Relaxed surfaces of Mg2Rh3P3 (Immm)

Miller indices refer to the conventional cell with roughly a = 3.8 Å, b = 3.8 Å, c = 32.0 Å. A slab's termination, or an adsorbate's site, needn't be the most stable one. Unless it was free, the lattice is the bulk crystal's, which may come from another functional.

A (116) slab (12 Mg, 18 P and 18 Rh atoms), relaxed in RPBE with the first 16 atoms held:
48
Lattice="5.5713 0 0 0.2625 18.6071 0 0 0 20.6104" pbc="T T F"
P 2.698 7.367 9.658
P 1.437 16.768 9.707
Rh 4.135 10.915 9.882
P 2.611 1.786 9.97
Mg 4.222 17.581 10.116
Rh 4.047 5.406 10.231
Mg 5.484 8.457 10.206
Rh 2.786 14.858 10.305
Rh 5.571 14.858 10.305
Mg 5.396 2.651 10.405
Rh 1.262 5.702 10.38
Mg 1.349 12.134 10.495
P 2.698 9.322 10.64
Rh 1.174 0.193 10.728
P 4.135 12.948 10.904
P 2.611 3.741 10.952
P 5.513 8.665 7.111
P 4.185 18.06 7.311
P 5.541 3.204 7.438
Mg 2.733 9.569 7.814
Mg 1.146 0.271 7.917
Rh 1.293 6.972 7.893
Rh 4.137 7.046 7.95
Rh 1.635 12.18 7.874
Rh 2.815 16.261 7.922
Mg 2.611 3.925 8.045
Rh 5.552 16.291 7.956
P 5.605 10.634 8.079
Rh 4.101 1.555 8.189
Mg 4.268 13.528 8.2
P 1.414 14.37 8.262
P 5.475 5.162 8.39
P 5.405 5.946 12.22
P 4.157 15.345 12.348
Rh 1.208 9.553 12.422
Mg 1.303 16.187 12.41
P 5.275 0.473 12.531
Mg 2.698 7.183 12.565
Rh 1.172 4.062 12.66
Rh 4.016 4.136 12.717
Mg 4.163 10.837 12.693
Rh 5.591 13.424 12.655
Rh 2.756 13.454 12.688
Rh 3.936 17.535 12.736
Mg 2.576 1.539 12.797
P 5.339 7.904 13.173
P 1.386 11.655 13.3
P 5.367 2.443 13.499

A (116) slab (12 Mg, 18 P and 18 Rh atoms), relaxed in RPBE with the first 27 atoms held:
48
Lattice="5.5713 0 0 0.2625 18.6071 0 0 0 20.6104" pbc="T T F"
P 5.513 8.665 5.861
P 4.185 18.06 6.061
P 5.541 3.204 6.188
Rh 1.293 6.972 6.643
Mg 2.733 9.569 6.564
Rh 1.635 12.18 6.624
Mg 1.146 0.271 6.667
Rh 4.137 7.046 6.7
Rh 2.815 16.261 6.672
Rh 5.552 16.291 6.706
Mg 2.611 3.925 6.795
P 5.605 10.634 6.829
Rh 4.101 1.555 6.939
Mg 4.268 13.528 6.95
P 1.414 14.37 7.012
P 5.475 5.162 7.14
P 2.698 7.367 8.408
P 1.437 16.768 8.457
Rh 4.135 10.915 8.632
P 2.611 1.786 8.72
Mg 4.222 17.581 8.866
Rh 4.047 5.406 8.981
Mg 5.484 8.457 8.956
Rh 1.262 5.702 9.13
Rh 2.786 14.858 9.055
Rh 5.571 14.858 9.055
Mg 5.396 2.651 9.155
Mg 1.373 11.991 9.295
P 2.71 9.315 9.511
Rh 1.34 0.082 9.714
P 2.625 3.744 9.711
P 4.204 12.928 9.679
P 5.412 5.94 10.975
P 4.19 15.351 11.117
Rh 1.195 9.536 11.243
Mg 1.341 16.123 11.174
Mg 2.687 7.134 11.346
P 5.323 0.416 11.35
Rh 1.191 4.066 11.417
Rh 2.804 13.437 11.434
Rh 5.647 13.44 11.418
Rh 4.046 4.111 11.46
Mg 4.215 10.85 11.477
Rh 3.91 17.557 11.462
Mg 2.645 1.591 11.64
P 5.321 7.873 11.954
P 1.414 11.657 12.086
P 5.403 2.424 12.256

A (116) slab with CO added as an adsorbate (1 C, 12 Mg, 1 O, 18 P and 18 Rh atoms), relaxed in RPBE with the first 27 atoms held:
50
Lattice="5.5713 0 0 0.2625 18.6071 0 0 0 20.6104" pbc="T T F"
P 5.513 8.665 5.861
P 4.185 18.06 6.061
P 5.541 3.204 6.188
Rh 1.293 6.972 6.643
Mg 2.733 9.569 6.564
Rh 1.635 12.18 6.624
Mg 1.146 0.271 6.667
Rh 4.137 7.046 6.7
Rh 2.815 16.261 6.672
Rh 5.552 16.291 6.706
Mg 2.611 3.925 6.795
P 5.605 10.634 6.829
Rh 4.101 1.555 6.939
Mg 4.268 13.528 6.95
P 1.414 14.37 7.012
P 5.475 5.162 7.14
P 2.698 7.367 8.408
P 1.437 16.768 8.457
Rh 4.135 10.915 8.632
P 2.611 1.786 8.72
Mg 4.222 17.581 8.866
Rh 4.047 5.406 8.981
Mg 5.484 8.457 8.956
Rh 1.262 5.702 9.13
Rh 2.786 14.858 9.055
Rh 5.571 14.858 9.055
Mg 5.396 2.651 9.155
Mg 1.403 11.985 9.29
P 2.707 9.323 9.501
P 4.219 12.925 9.669
Rh 1.134 0.107 9.757
P 2.616 3.761 9.772
P 5.415 6.031 10.948
P 4.328 15.401 11.037
Rh 1.213 9.582 11.246
Mg 1.501 15.954 11.201
Mg 2.668 7.169 11.37
Rh 5.701 13.339 11.377
Mg 3.013 1.425 11.481
Rh 4.046 4.217 11.514
Rh 1.239 4.264 11.502
Mg 4.206 10.812 11.48
Rh 2.89 13.487 11.464
P 0.25 0.908 11.692
Rh 4.843 17.636 11.718
P 5.319 7.943 11.981
P 1.572 11.695 12.126
P 5.473 2.808 12.649
C 4.034 17.507 13.403
O 3.599 17.405 14.477

A (116) slab with CO added as an adsorbate (1 C, 12 Mg, 1 O, 18 P and 18 Rh atoms), relaxed in RPBE with the first 27 atoms held:
50
Lattice="5.5713 0 0 0.2625 18.6071 0 0 0 20.6104" pbc="T T F"
P 5.513 8.665 5.861
P 4.185 18.06 6.061
P 5.541 3.204 6.188
Rh 1.293 6.972 6.643
Mg 2.733 9.569 6.564
Rh 1.635 12.18 6.624
Mg 1.146 0.271 6.667
Rh 4.137 7.046 6.7
Rh 2.815 16.261 6.672
Rh 5.552 16.291 6.706
Mg 2.611 3.925 6.795
P 5.605 10.634 6.829
Rh 4.101 1.555 6.939
Mg 4.268 13.528 6.95
P 1.414 14.37 7.012
P 5.475 5.162 7.14
P 2.698 7.367 8.408
P 1.437 16.768 8.457
Rh 4.135 10.915 8.632
P 2.611 1.786 8.72
Mg 4.222 17.581 8.866
Rh 4.047 5.406 8.981
Mg 5.484 8.457 8.956
Rh 1.262 5.702 9.13
Rh 2.786 14.858 9.055
Rh 5.571 14.858 9.055
Mg 5.396 2.651 9.155
Mg 1.413 12.012 9.281
P 2.678 9.342 9.472
P 4.22 12.941 9.644
Rh 1.194 0.159 9.687
P 2.61 3.77 9.773
P 5.407 6.032 10.985
P 4.318 15.38 11.137
Rh 1.179 9.613 11.221
Mg 1.528 15.888 11.233
Mg 2.65 7.226 11.335
Mg 3.074 1.273 11.415
Rh 5.684 13.281 11.378
Rh 4.994 17.563 11.388
Mg 4.154 10.769 11.459
Rh 2.903 13.453 11.462
P 0.21 0.939 11.612
Rh 4.039 4.208 11.602
Rh 1.263 4.281 11.634
P 5.27 7.987 11.938
P 1.59 11.689 12.15
P 5.454 2.726 12.8
C 2.717 4.659 13.096
O 2.682 4.991 14.227

A (116) slab (12 Mg, 18 P and 18 Rh atoms), relaxed in RPBE with the first 27 atoms held:
48
Lattice="5.5713 0 0 0.2625 18.6071 0 0 0 20.6104" pbc="T T F"
P 5.513 8.665 5.861
P 4.185 18.06 6.061
P 5.541 3.204 6.188
Rh 1.293 6.972 6.643
Mg 2.733 9.569 6.564
Rh 1.635 12.18 6.624
Mg 1.146 0.271 6.667
Rh 4.137 7.046 6.7
Rh 2.815 16.261 6.672
Rh 5.552 16.291 6.706
Mg 2.611 3.925 6.795
P 5.605 10.634 6.829
Rh 4.101 1.555 6.939
Mg 4.268 13.528 6.95
P 1.414 14.37 7.012
P 5.475 5.162 7.14
P 2.698 7.367 8.408
P 1.437 16.768 8.457
Rh 4.135 10.915 8.632
P 2.611 1.786 8.72
Mg 4.222 17.581 8.866
Rh 4.047 5.406 8.981
Mg 5.484 8.457 8.956
Rh 1.262 5.702 9.13
Rh 2.786 14.858 9.055
Rh 5.571 14.858 9.055
Mg 5.396 2.651 9.155
Mg 1.439 11.963 9.26
P 2.679 9.321 9.483
P 4.235 12.949 9.617
Rh 1.277 0.11 9.707
P 2.601 3.74 9.754
P 5.392 5.983 10.957
Rh 1.167 9.54 11.245
Mg 1.626 15.781 11.275
Rh 5.045 17.326 11.287
Mg 2.636 7.17 11.366
Rh 5.722 13.129 11.361
Rh 2.912 13.352 11.447
P 4.419 15.15 11.412
Mg 3.158 1.205 11.459
Rh 4.055 4.1 11.461
Rh 1.221 4.212 11.476
Mg 4.153 10.701 11.462
P 0.362 0.587 11.779
P 5.257 7.898 11.989
P 1.628 11.578 12.225
P 5.479 2.608 12.429
